Relaxed surfaces of Sn2TeAs (R-3m)

Miller indices refer to the conventional cell with roughly a = 8.2 Å, c = 46.5 Å. A slab's termination, or an adsorbate's site, needn't be the most stable one. Unless it was free, the lattice is the bulk crystal's, which may come from another functional.

A (0001) slab (8 As, 16 Sn and 8 Te atoms), relaxed in RPBE:
32
Lattice="8.233 0 0 -4.1165 7.13 0 0 0 27.027" pbc="T T F"
Te 4.116 0.021 6.886
Te 2.076 3.555 6.886
Te 6.157 3.555 6.886
As 0 0 6.956
Sn 0 2.233 8.479
Sn -2.183 6.014 8.479
Sn 2.183 6.014 8.479
Sn 4.116 2.377 8.655
As 2.067 1.193 10.818
As 6.166 1.193 10.818
As 4.116 4.743 10.818
Te 0 4.753 10.756
Sn 0 0 12.169
Sn 4.116 0.135 12.331
Sn 2.175 3.498 12.331
Sn 6.058 3.498 12.331
Sn 0 2.242 14.696
Sn -2.175 6.009 14.696
Sn 2.175 6.009 14.696
Sn 4.116 2.377 14.858
As 2.049 1.183 16.209
As 6.184 1.183 16.209
As 4.116 4.763 16.209
Te 0 4.753 16.271
Sn 0 0 18.372
Sn 4.116 0.144 18.548
Sn 2.183 3.493 18.548
Sn 6.05 3.493 18.548
Te 0 2.356 20.141
As 4.116 2.377 20.071
Te -2.076 5.952 20.141
Te 2.076 5.952 20.141

A (0001) slab with CO added as an adsorbate (8 As, 1 C, 1 O, 16 Sn and 8 Te atoms), relaxed in RPBE with the first 24 atoms held:
34
Lattice="8.233 0 0 -4.1165 7.13 0 0 0 27.027" pbc="T T F"
Te 4.116 0.021 5.636
Te 2.076 3.555 5.636
Te 6.157 3.555 5.636
As 0 0 5.706
Sn 0 2.233 7.229
Sn -2.183 6.014 7.229
Sn 2.183 6.014 7.229
Sn 4.116 2.377 7.405
Te 0 4.753 9.506
As 2.067 1.193 9.568
As 6.166 1.193 9.568
As 4.116 4.743 9.568
Sn 0 0 10.919
Sn 4.116 0.135 11.081
Sn 2.175 3.498 11.081
Sn 6.058 3.498 11.081
Sn 0 2.242 13.446
Sn -2.175 6.009 13.446
Sn 2.175 6.009 13.446
Sn 4.116 2.377 13.608
As 2.049 1.183 14.959
As 6.184 1.183 14.959
Te 0 4.753 15.021
As 4.116 4.763 14.959
Sn 0 0.001 17.147
Sn 4.116 0.141 17.315
Sn 2.179 3.494 17.316
Sn 6.054 3.494 17.316
As 4.116 2.377 18.83
Te 0 2.356 18.913
Te -2.075 5.952 18.911
Te 2.075 5.952 18.911
C 4.116 6.048 23.347
O 0 0.056 23.408

A (0001) slab with CO added as an adsorbate (8 As, 1 C, 1 O, 16 Sn and 8 Te atoms), relaxed in RPBE with the first 24 atoms held:
34
Lattice="8.233 0 0 -4.1165 7.13 0 0 0 27.027" pbc="T T F"
Te 4.116 0.021 5.636
Te 2.076 3.555 5.636
Te 6.157 3.555 5.636
As 0 0 5.706
Sn 0 2.233 7.229
Sn -2.183 6.014 7.229
Sn 2.183 6.014 7.229
Sn 4.116 2.377 7.405
Te 0 4.753 9.506
As 2.067 1.193 9.568
As 6.166 1.193 9.568
As 4.116 4.743 9.568
Sn 0 0 10.919
Sn 4.116 0.135 11.081
Sn 2.175 3.498 11.081
Sn 6.058 3.498 11.081
Sn 0 2.242 13.446
Sn -2.175 6.009 13.446
Sn 2.175 6.009 13.446
Sn 4.116 2.377 13.608
As 2.049 1.183 14.959
As 6.184 1.183 14.959
Te 0 4.753 15.021
As 4.116 4.763 14.959
Sn -1.99 3.605 17.038
Sn 4.107 7.125 17.202
Sn 4.193 0.356 17.764
Sn 2.403 3.454 17.764
Te -0.062 2.394 18.928
Te -2.074 5.88 18.927
Te 2.172 6.008 19.195
As 4.202 2.426 19.887
C 2.943 1.694 20.989
O 2.197 1.257 21.773

A (0001) slab with CO2H added as an adsorbate (8 As, 1 C, 1 H, 2 O, 16 Sn and 8 Te atoms), relaxed in RPBE with the first 24 atoms held:
36
Lattice="8.233 0 0 -4.1165 7.13 0 0 0 27.027" pbc="T T F"
Te 4.116 0.021 5.636
Te 2.076 3.555 5.636
Te 6.157 3.555 5.636
As 0 0 5.706
Sn 0 2.233 7.229
Sn -2.183 6.014 7.229
Sn 2.183 6.014 7.229
Sn 4.116 2.377 7.405
Te 0 4.753 9.506
As 2.067 1.193 9.568
As 6.166 1.193 9.568
As 4.116 4.743 9.568
Sn 0 0 10.919
Sn 4.116 0.135 11.081
Sn 2.175 3.498 11.081
Sn 6.058 3.498 11.081
Sn 0 2.242 13.446
Sn -2.175 6.009 13.446
Sn 2.175 6.009 13.446
Sn 4.116 2.377 13.608
As 2.049 1.183 14.959
As 6.184 1.183 14.959
Te 0 4.753 15.021
As 4.116 4.763 14.959
Sn 0.022 0 17.213
Sn 4.11 0.02 17.365
Sn 2.075 3.578 17.351
Sn 6.152 3.559 17.367
As 4.099 2.378 18.76
Te 0.007 2.347 19.017
Te -2.083 5.96 19.041
Te 2.102 5.973 19.031
C 4.216 2.321 20.84
H 3.148 3.918 20.837
O 4.824 1.452 21.406
O 3.576 3.32 21.487
